Relaxed structures: Fm-3m Ca(110) on Pm-3m LaCd(110)

2 cells of Ca(110) on 2 of LaCd(110), with [1-12] along [1-11]; the film is strained by −0.6% and −0.6% in the plane and +0.4% along its normal. The learned potential PET-MAD placed the film on the substrate, for up to three pairs of terminations. DFT then relaxed up to 6 Å on each side of the interface, with the rest of the substrate held and the rest of the film rigid, and the same atoms of each slab alone.

The interface (Ca12Cd10La10), relaxed in r2SCAN+rVV10:
32
Lattice="3.9053 5.5229 0 -3.9053 5.5229 0 0 0 36" pbc="T T F"
La -0.002 5.519 6.503
La -0.002 11.042 6.503
Cd -1.95 2.761 6.67
Cd -1.95 8.284 6.67
Cd -1.95 5.526 9.153
Cd 1.956 5.526 9.153
La -0.003 2.76 9.345
La -0.003 8.283 9.345
La 0 0 12.024
Cd -1.953 2.761 12.024
Cd 1.953 2.761 12.024
La 0 5.523 12.024
La -0.003 2.805 14.724
La 0.005 8.352 14.726
Cd -1.934 5.61 14.83
Cd 1.934 5.6 14.84
Cd -1.953 8.095 17.393
Cd 1.953 8.081 17.398
La -0.009 5.343 17.568
La 0.008 10.866 17.552
Ca 0.003 2.582 19.989
Ca 0.002 8.119 19.99
Ca -1.948 5.358 21.699
Ca 1.952 5.359 21.697
Ca 0.001 2.6 23.753
Ca 0.001 8.123 23.754
Ca -1.955 5.365 25.696
Ca 1.951 5.365 25.696
Ca -0.008 2.597 27.633
Ca -0.008 8.12 27.633
Ca -1.966 5.358 29.538
Ca 1.939 5.358 29.538

The strained slab of Fm-3m Ca(110) alone (Ca12), relaxed in r2SCAN+rVV10:
12
Lattice="3.9053 5.5229 0 -3.9053 5.5229 0 0 0 23.04" pbc="T T F"
Ca -0.008 2.591 6.7
Ca -0.009 8.111 6.704
Ca -1.957 5.352 8.594
Ca 1.946 5.352 8.594
Ca -0.002 2.596 10.514
Ca -0.002 8.119 10.518
Ca -1.956 5.358 12.498
Ca 1.949 5.358 12.498
Ca -0.01 2.591 14.435
Ca -0.01 8.113 14.435
Ca -1.968 5.352 16.34
Ca 1.938 5.352 16.34
